Relaxed point defects in CaGeO3 (P-1)

Each is one defect in a periodic cell, named by the atoms that it adds and removes. Nearby atoms may have rearranged, and its site needn't be the most stable one. Unless it was free, the lattice is the bulk crystal's, which may come from another functional.

Mn in place of one Ge atom (Ca12Ge11MnO36, charge -2, atomic moments summing to 4.6 μB), loosely relaxed in r2SCAN:
60
Lattice="-0.6612 5.6503 7.8797 6.6545 -1.8934 7.8672 7.2855 7.5425 -0.0241" pbc="T T T"
O 5.156 5.634 0.795
O 7.402 7.346 1.441
O 2.952 4.272 1.961
O 1.679 1.879 2.207
Ca 5.173 3.888 2.231
Ge 1.443 0.164 2.541
O 5.305 1.885 3.606
O 5.328 5.725 3.71
O 8.632 7.436 4.216
O 1.178 3.786 4.291
Ge 5.206 2.056 5.326
Ge 5.206 9.584 5.286
Ge 5.187 5.472 5.401
Ca 8.686 9.398 5.537
Ca 8.672 5.586 5.648
Ca 1.385 5.669 5.568
O 4.981 3.75 5.788
O 3.68 1.39 5.999
O 10.987 6.129 6.048
O 3.655 6.069 6.13
O 6.527 1.564 6.349
O 6.548 9.209 6.343
O 6.515 5.916 6.439
O 8.558 3.712 6.951
Ge 3.404 7.549 7.143
Ge 10.707 7.549 7.125
O 8.968 7.588 7.129
O 1.54 3.737 7.203
Ca 6.435 11.298 7.741
Ca 6.508 3.757 7.795
Ca 6.864 -0.007 8.034
Ca 6.843 7.547 8.027
Mn 9.938 3.714 8.275
O 4.473 7.567 8.514
O 11.785 7.597 8.488
Ge 2.585 3.776 8.592
O 4.325 3.76 8.621
O 6.736 9.622 9.319
O 6.722 2.048 9.4
O 6.722 5.488 9.368
O 9.621 5.241 9.611
O 2.302 5.197 9.668
O 9.595 9.93 9.694
O 8.334 7.557 10.01
Ca 11.816 5.551 10.06
Ca 4.593 1.881 10.171
Ca 4.597 5.677 10.151
Ge 8.123 1.725 10.435
Ge 8.16 5.805 10.359
Ge 8.075 9.252 10.37
O 12.004 7.478 11.441
O 4.659 3.835 11.537
O 7.937 5.587 12.071
O 7.948 9.494 12.071
Ge 11.829 11.113 13.214
Ca 8.024 7.571 13.443
O 11.528 9.392 13.536
O 10.353 6.97 13.802
O 5.898 3.938 14.283
O 8.318 5.662 15.014

Mn in place of one Ge atom (Ca12Ge11MnO36, atomic moments summing to 2.9 μB), loosely relaxed in r2SCAN:
60
Lattice="-0.6612 5.6503 7.8797 6.6545 -1.8934 7.8672 7.2855 7.5425 -0.0241" pbc="T T T"
O 4.974 5.668 0.71
O 7.428 7.565 1.393
O 2.896 4.212 1.734
Ca 5.208 3.788 2.253
Ge 1.475 0.177 2.55
Mn 1.418 3.599 2.646
O 1.89 1.877 2.967
O 5.473 1.882 3.576
O 5.286 5.713 3.638
O 8.486 7.166 4.132
O 1.034 3.901 4.276
Ge 5.211 2.091 5.274
Ge 5.173 5.454 5.339
Ca 8.7 9.305 5.343
Ge 5.196 9.59 5.314
Ca 8.712 5.543 5.604
Ca 1.417 5.697 5.63
O 4.745 3.755 5.667
O 3.726 1.28 5.857
O 10.988 6.046 6.092
O 3.694 6.164 6.078
O 6.575 9.158 6.295
O 6.551 1.767 6.357
O 6.532 5.748 6.407
O 8.968 7.562 7.048
Ge 10.707 7.536 7.069
O 8.808 3.741 7.186
O 1.515 3.756 7.2
Ge 3.424 7.566 7.175
Ca 6.461 11.329 7.716
Ca 6.451 3.752 7.761
Ca 6.793 0.04 7.892
Ca 6.861 7.529 7.939
O 4.51 7.567 8.533
O 11.753 7.617 8.461
O 4.314 3.733 8.609
Ge 9.877 3.745 8.564
Ge 2.566 3.784 8.585
O 6.811 1.945 9.347
O 6.742 5.431 9.349
O 6.714 9.662 9.341
O 2.304 5.279 9.584
O 9.601 5.166 9.651
O 9.556 9.986 9.744
O 8.367 7.549 9.919
Ca 4.589 5.669 10.148
Ca 11.888 5.653 10.113
Ca 4.563 1.88 10.158
Ge 8.104 5.845 10.372
Ge 8.057 9.237 10.381
O 4.626 3.816 11.511
O 11.901 7.498 11.46
O 8.002 5.629 12.082
O 7.933 9.374 12.103
Ge 11.834 11.116 13.191
Ca 8.064 7.525 13.462
O 11.649 9.402 13.601
O 10.341 7.071 13.927
O 5.905 4.002 14.238
O 8.331 5.672 15.096

Mn in place of one Ge atom (Ca12Ge11MnO36, charge +2, atomic moments summing to 1 μB), loosely relaxed in r2SCAN:
60
Lattice="-0.6612 5.6503 7.8797 6.6545 -1.8934 7.8672 7.2855 7.5425 -0.0241" pbc="T T T"
O 7.355 7.393 1.42
O 2.869 4.378 1.964
O 1.782 1.956 2.051
Ca 5.214 3.641 2.35
Ge 1.447 0.243 2.458
O 5.489 1.758 3.608
O 5.234 5.721 3.559
O 8.595 7.582 4.137
O 1.251 3.791 4.267
Ge 5.269 2.032 5.307
Ge 5.183 5.447 5.272
Ge 5.245 9.624 5.343
Ca 8.705 5.755 5.435
O 4.839 3.73 5.584
Ca 1.425 5.632 5.62
Ca 8.767 9.419 5.588
O 3.782 1.312 5.99
O 3.715 6.086 6.081
O 10.971 6.061 6.059
O 6.566 5.775 6.309
O 6.639 1.773 6.37
O 6.601 9.226 6.37
Ge 3.438 7.528 7.122
O 8.984 7.535 7.095
Ge 10.729 7.498 7.113
O 1.484 3.745 7.195
O 8.943 3.708 7.405
Ca 6.323 3.771 7.695
Ca 6.5 11.309 7.724
Ca 6.853 0.018 7.916
Ca 6.829 7.529 7.912
O 11.416 3.697 8.496
O 11.763 7.522 8.515
O 4.467 7.582 8.527
O 4.267 3.731 8.578
Ge 2.529 3.772 8.583
Mn 9.817 3.761 8.773
O 6.679 2.109 9.328
O 6.714 5.448 9.273
O 6.646 9.615 9.377
O 2.274 5.224 9.615
O 9.579 5.171 9.661
O 9.502 9.96 9.712
O 8.389 7.545 9.98
Ca 4.496 1.887 10.126
Ca 4.541 5.593 10.149
Ca 11.924 5.773 10.197
Ge 7.926 1.663 10.438
Ge 7.972 5.883 10.377
Ge 8.019 9.248 10.403
O 4.637 3.751 11.528
O 12.054 7.59 11.488
O 7.993 5.542 12.05
O 7.914 9.43 12.127
Ge 11.83 11.088 13.212
Ca 8.111 7.458 13.378
O 11.567 9.397 13.72
O 10.391 6.987 13.821
O 5.909 3.967 14.252
O 8.347 5.676 14.964

Sn in place of one Ge atom (Ca12Ge11O36Sn), loosely relaxed in r2SCAN:
60
Lattice="-0.6612 5.6503 7.8797 6.6545 -1.8934 7.8672 7.2855 7.5425 -0.0241" pbc="T T T"
O 5.166 5.606 0.808
O 7.415 7.335 1.465
O 2.942 4.333 1.934
O 1.752 1.914 2.049
Ca 5.243 3.768 2.311
Ge 1.473 0.225 2.522
O 5.336 1.841 3.618
O 5.242 5.707 3.662
O 8.418 4.075 4.155
O 8.623 7.589 4.208
O 1.253 3.72 4.264
Ge 5.179 2.025 5.333
Ge 5.179 9.613 5.309
Ge 5.105 5.422 5.352
Ca 1.363 5.577 5.604
Ca 8.621 5.746 5.556
Ca 8.732 9.429 5.61
O 4.792 3.711 5.738
O 3.71 1.248 6
O 3.623 6.073 6.116
O 6.567 1.677 6.33
O 10.902 5.997 6.292
O 6.547 9.25 6.334
O 6.47 5.816 6.374
O 8.65 3.697 6.923
Ge 3.346 7.545 7.114
O 1.545 3.744 7.237
Ge 10.675 7.526 7.238
O 8.932 7.615 7.259
Ca 6.427 3.765 7.715
Ca 6.512 11.275 7.751
Ca 6.707 7.542 7.872
Ca 6.853 0.021 7.966
Sn 9.935 3.778 8.338
O 4.395 7.588 8.504
Ge 2.592 3.763 8.626
O 4.335 3.766 8.65
O 11.803 7.614 8.557
O 6.794 5.641 9.274
O 6.759 9.414 9.288
O 6.744 2.132 9.377
O 9.655 5.416 9.46
O 9.588 9.85 9.642
O 2.313 5.161 9.724
Ca 4.596 1.908 10.204
Ca 4.614 5.647 10.173
Ca 11.926 5.657 10.164
Ge 8.098 1.703 10.411
Ge 8.167 5.842 10.355
Ge 8.086 9.244 10.412
O 8.53 7.552 10.76
O 12.028 7.532 11.47
O 4.508 3.843 11.619
O 7.923 5.279 11.964
Ca 8.007 7.483 13.173
Ge 11.736 11.105 13.297
O 11.455 9.386 13.646
O 10.316 7.002 13.813
O 5.852 3.919 14.309
O 8.265 5.704 14.913

Sn in place of one Ge atom (Ca12Ge11O36Sn, charge +2), loosely relaxed in r2SCAN:
60
Lattice="-0.6612 5.6503 7.8797 6.6545 -1.8934 7.8672 7.2855 7.5425 -0.0241" pbc="T T T"
O 5.25 5.648 0.751
O 7.492 7.682 1.47
O 2.258 2.182 2.349
Ca 5.243 3.775 2.296
Ge 1.628 0.468 2.478
O 5.461 1.91 3.66
O 5.5 5.667 3.662
O 8.661 7.645 4.123
O 0.971 3.842 4.31
Ge 5.066 2.151 5.332
Ge 5.065 5.411 5.322
Ca 8.463 5.685 5.26
Ge 5.136 9.582 5.384
O 4.341 3.782 5.515
Ca 8.73 9.466 5.56
Ca 1.418 5.611 5.662
O 3.705 1.138 5.921
O 3.691 6.426 5.893
O 10.899 5.86 6.344
O 6.426 1.897 6.407
O 6.435 5.642 6.39
O 6.513 9.345 6.409
O 8.723 3.761 6.842
O 8.862 7.516 7.072
O 1.637 3.762 7.226
Sn 10.577 3.799 7.247
Ge 10.592 7.494 7.195
Ge 3.308 7.59 7.22
Ca 6.709 0.075 7.89
Ca 6.578 3.77 7.857
Ca 6.731 7.455 7.875
Ca 6.756 11.306 7.972
O 11.684 7.524 8.546
Ge 2.684 3.774 8.619
O 4.419 3.762 8.649
O 4.415 7.556 8.551
O 6.746 5.552 9.334
O 6.839 9.318 9.341
O 6.753 1.964 9.369
O 2.354 5.244 9.624
O 9.663 9.83 9.584
O 9.443 4.479 9.809
O 9.483 3.005 10.024
O 8.848 7.249 10.109
Ca 4.588 1.851 10.223
Ca 11.905 5.601 10.17
Ca 4.598 5.721 10.207
Ge 8.267 8.966 10.303
Ge 8.089 5.656 10.435
Ge 8.066 1.844 10.508
O 4.523 3.874 11.585
O 11.83 7.414 11.562
O 8.094 9.34 11.984
O 7.777 5.467 12.113
Ge 11.792 11.149 13.243
Ca 7.83 7.456 13.294
O 11.265 9.417 13.489
O 10.244 7.323 14.224
O 5.851 3.835 14.338
O 8.227 5.666 15.031

Sn in place of one Ge atom (Ca12Ge11O36Sn, charge -2), loosely relaxed in r2SCAN:
60
Lattice="-0.6612 5.6503 7.8797 6.6545 -1.8934 7.8672 7.2855 7.5425 -0.0241" pbc="T T T"
O 5.11 5.784 0.684
O 3.439 3.701 0.822
O 7.461 7.607 1.419
Ca 5.29 3.799 2.244
Ge 1.501 0.306 2.582
O 1.957 1.973 2.974
O 5.428 1.933 3.612
O 5.232 5.718 3.693
O 8.431 7.229 4.135
O 0.541 3.831 4.589
Ge 5.12 2.166 5.303
Ca 8.605 9.362 5.341
Ge 5.136 9.599 5.34
Ge 5.061 5.531 5.419
Ca 8.684 5.541 5.534
O 4.6 3.812 5.704
Ca 1.45 5.654 5.678
O 3.657 1.326 5.898
O 10.981 6.087 6.013
O 3.688 6.334 6.207
O 6.494 1.81 6.334
O 6.49 9.141 6.349
O 6.531 5.69 6.381
O 8.932 7.514 7.031
O 8.845 3.762 7.09
Ge 10.671 7.521 7.055
O 1.552 3.755 7.289
Ge 3.299 7.831 7.428
Ca 6.532 11.347 7.678
Ca 6.478 3.708 7.805
Ca 6.838 7.455 7.915
Ca 6.765 0.101 7.953
Ge 10.033 3.582 8.366
O 11.698 7.589 8.46
O 4.593 7.467 8.571
Ge 2.602 3.802 8.668
O 4.342 3.765 8.66
O 6.699 1.929 9.333
O 6.768 5.415 9.339
O 6.787 9.594 9.311
O 9.653 4.998 9.528
O 2.327 5.279 9.679
O 9.619 9.948 9.775
O 8.468 7.45 9.895
Ca 11.893 5.635 10.11
Ca 4.646 1.877 10.226
Ca 4.624 5.701 10.161
Ge 8.2 5.711 10.308
Ge 8.129 9.137 10.344
Sn 8.202 2.141 10.699
O 4.637 3.861 11.52
O 11.811 7.457 11.491
O 8.045 5.577 12.027
O 7.937 9.315 12.057
Ge 11.869 11.12 13.193
Ca 8.007 7.456 13.416
O 11.558 9.421 13.597
O 10.267 7.129 13.944
O 5.882 4.029 14.291
O 8.236 5.604 15.048

Sn in place of one Ge atom (Ca12Ge11O36Sn, charge -1, atomic moments summing to 0.7 μB), loosely relaxed in r2SCAN:
60
Lattice="-0.6612 5.6503 7.8797 6.6545 -1.8934 7.8672 7.2855 7.5425 -0.0241" pbc="T T T"
O 5.062 5.763 0.669
O 3.103 4.049 1.425
O 7.469 7.608 1.398
Ca 5.263 3.779 2.208
Ge 1.506 0.298 2.565
O 1.929 1.976 2.967
O 5.48 1.892 3.56
O 5.286 5.688 3.623
O 8.461 7.222 4.12
O 0.6 3.82 4.582
Ge 5.186 2.096 5.254
Ge 5.137 5.437 5.327
Ge 5.177 9.584 5.329
Ca 8.659 9.327 5.35
Ca 8.685 5.555 5.543
O 4.652 3.746 5.628
Ca 1.375 5.661 5.637
O 3.719 1.26 5.844
O 10.963 6.031 6.036
O 3.679 6.182 6.057
O 6.544 1.797 6.32
O 6.536 9.105 6.311
O 6.514 5.7 6.381
O 8.954 7.532 7.031
Ge 10.693 7.5 7.04
O 8.842 3.783 7.137
Ge 3.403 7.562 7.195
O 1.524 3.781 7.258
Ca 6.505 11.353 7.689
Ca 6.449 3.716 7.78
Ca 6.777 0.082 7.911
Ca 6.863 7.478 7.924
O 11.716 7.577 8.446
Ge 9.968 3.729 8.475
O 4.534 7.51 8.517
Ge 2.57 3.815 8.638
O 4.312 3.765 8.616
O 6.652 1.923 9.282
O 6.765 5.414 9.344
O 6.752 9.628 9.296
O 9.637 5.106 9.629
O 2.328 5.307 9.638
O 9.57 9.983 9.762
O 8.394 7.505 9.901
Ca 11.922 5.651 10.103
Ca 4.564 1.855 10.161
Ca 4.616 5.665 10.152
Ge 8.146 5.788 10.362
Ge 8.077 9.193 10.355
Sn 8.109 2.07 10.631
O 4.609 3.814 11.501
O 11.807 7.466 11.478
O 8.02 5.638 12.079
O 7.916 9.351 12.072
Ge 11.838 11.096 13.178
Ca 8.062 7.523 13.46
O 11.611 9.393 13.616
O 10.321 7.09 13.978
O 5.858 4.041 14.256
O 8.311 5.637 15.084

Sn in place of one Ge atom (Ca12Ge11O36Sn, charge +4), loosely relaxed in r2SCAN:
60
Lattice="-0.6612 5.6503 7.8797 6.6545 -1.8934 7.8672 7.2855 7.5425 -0.0241" pbc="T T T"
O 4.924 5.447 0.807
O 7.359 6.888 1.776
O 1.226 1.801 1.881
O 2.974 3.945 2.025
Ca 5.253 3.204 2.306
Ge 1.446 0.142 2.512
O 4.892 6.192 3.61
O 1.199 3.698 4.242
O 8.793 7.754 4.208
O 8.581 4.092 4.285
O 4.761 3.768 4.696
Ge 4.998 5.43 5.243
Ge 5.202 2.123 5.29
Ca 8.645 5.967 5.455
Ca 1.191 5.515 5.582
Ca 8.718 9.523 5.64
O 3.742 1.562 6.148
O 3.513 5.856 6.12
O 6.417 5.729 6.202
O 10.858 6.246 6.159
O 6.621 2.145 6.331
O 6.487 9.369 6.367
Ge 3.275 7.436 6.991
O 1.457 3.785 7.227
Ge 10.651 7.692 7.216
O 8.904 7.703 7.269
O 11.01 3.131 7.525
Ca 6.803 0.262 7.744
Ca 6.388 3.912 7.832
Ca 6.633 7.581 7.753
Ca 6.555 11.174 7.915
O 4.326 7.485 8.372
O 4.282 3.767 8.544
O 11.838 7.74 8.488
Ge 2.531 3.794 8.586
O 6.734 5.776 9.213
O 6.777 2.286 9.334
O 9.715 5.533 9.279
O 6.71 9.284 9.409
O 2.314 5.239 9.644
O 9.528 9.907 9.656
Ca 4.573 1.992 10.122
Ge 8.182 6.009 10.127
Ca 12.099 6.107 10.054
Ca 4.579 5.448 10.233
Ge 7.941 1.553 10.412
Sn 9.935 3.897 10.391
Ge 8.08 9.279 10.495
O 8.462 7.543 10.903
O 8.357 4.709 11.379
O 12.051 7.799 11.512
O 4.911 7.09 11.623
O 4.584 3.642 11.733
Ca 8.105 7.635 13.214
Ge 11.775 7.729 13.203
Ge 11.652 11.123 13.413
O 10.343 6.744 13.553
O 11.119 9.36 13.87
O 5.749 3.843 14.465
O 8.197 5.719 14.675

Sn in place of one Ge atom (Ca12Ge11O36Sn, charge +1, atomic moments summing to 0.9 μB), loosely relaxed in r2SCAN:
60
Lattice="-0.6612 5.6503 7.8797 6.6545 -1.8934 7.8672 7.2855 7.5425 -0.0241" pbc="T T T"
O 5.178 5.617 0.98
O 7.361 7.658 1.293
O 3.031 3.905 1.921
Ca 5.369 3.653 2.402
Ge 8.622 7.639 2.485
Ge 1.482 3.424 2.667
O 1.802 1.701 3.128
O 5.811 6.215 3.785
O 8.06 6.907 3.991
O 1.132 4.001 4.258
O 4.785 3.915 4.812
Ge 5.158 2.186 5.211
Ge 5.281 5.553 5.34
Ca 8.623 9.554 5.482
Ca 8.736 5.488 5.6
Ca 1.432 5.724 5.606
O 10.993 6.273 5.845
O 3.645 1.588 5.962
O 3.763 6.212 6.015
O 6.496 9.23 6.321
O 6.444 1.964 6.373
O 6.554 5.589 6.517
O 8.934 7.589 6.918
Ge 10.675 7.652 6.964
O 8.719 3.7 7.127
O 1.485 3.785 7.186
Ge 3.432 7.563 7.195
O 1.686 7.525 7.272
Ca 6.459 11.348 7.745
Ca 6.745 0.059 7.762
Ca 6.509 3.716 7.928
Ca 6.875 7.515 7.944
O 11.708 7.609 8.368
O 4.292 3.799 8.466
O 4.531 7.524 8.543
Sn 9.937 3.603 8.601
Ge 2.549 3.764 8.559
O 6.796 9.603 9.341
O 6.856 1.78 9.359
O 6.762 5.414 9.413
O 9.636 9.882 9.612
O 2.212 5.147 9.695
O 9.605 5.037 9.941
O 8.458 7.483 9.869
Ca 4.599 1.856 10.084
Ca 4.568 5.593 10.117
Ca 11.839 5.848 10.066
Ge 8.164 9.172 10.343
Ge 8.094 5.84 10.464
O 4.647 3.703 11.43
O 4.863 7.301 11.491
O 11.803 7.622 11.509
O 8.058 9.347 12.061
O 7.924 5.702 12.171
Ge 11.831 11.123 13.119
Ge 11.755 7.794 13.234
Ca 8.003 7.544 13.461
O 11.472 9.483 13.73
O 10.28 7.141 14.034
O 5.898 3.999 14.163

Sn in place of one Ge atom (Ca12Ge11O36Sn, charge +3, atomic moments summing to 0.9 μB), loosely relaxed in r2SCAN:
60
Lattice="-0.6612 5.6503 7.8797 6.6545 -1.8934 7.8672 7.2855 7.5425 -0.0241" pbc="T T T"
O 5.196 5.637 0.757
O 7.502 7.688 1.438
Ca 5.312 3.752 2.286
O 2.255 2.171 2.444
Ge 1.613 0.445 2.482
O 5.527 1.907 3.661
O 5.425 5.668 3.65
O 8.588 7.623 4.12
O 0.874 3.817 4.394
Ge 5.066 2.152 5.317
Ge 5.032 5.391 5.327
Ca 8.465 5.678 5.282
Ge 5.196 9.56 5.33
O 4.285 3.767 5.461
Ca 8.752 9.433 5.59
Ca 1.437 5.603 5.718
O 3.724 1.096 5.869
O 3.686 6.437 5.893
O 10.935 5.836 6.277
O 6.406 1.935 6.426
O 6.419 5.616 6.37
O 6.533 9.286 6.391
O 8.76 3.774 6.903
Sn 10.657 3.79 7.121
O 8.891 7.468 7.064
O 1.617 3.751 7.24
Ge 10.623 7.459 7.155
Ge 3.326 7.63 7.198
Ca 6.717 0.091 7.87
Ca 6.57 3.781 7.861
Ca 6.744 7.458 7.853
Ca 6.725 11.296 7.931
O 11.7 7.505 8.516
O 4.422 7.596 8.536
Ge 2.673 3.772 8.624
O 4.408 3.77 8.623
O 6.711 5.58 9.324
O 6.857 9.326 9.333
O 6.786 1.979 9.377
O 2.344 5.24 9.637
O 9.669 9.834 9.599
O 9.31 4.398 9.857
Ca 11.958 5.623 10.13
O 8.834 7.256 10.137
Ca 4.584 1.859 10.192
Ca 4.561 5.743 10.188
O 9.439 3.079 10.284
Ge 8.27 8.988 10.317
Ge 7.981 5.734 10.482
Ge 7.978 1.766 10.612
O 4.567 3.874 11.535
O 11.87 7.425 11.507
O 8.101 9.346 12.003
O 7.751 5.462 12.152
Ge 4.571 3.632 13.218
Ca 7.806 7.479 13.322
O 11.417 9.417 13.479
O 10.273 7.344 14.152
O 5.876 3.889 14.324
O 8.245 5.72 15.041
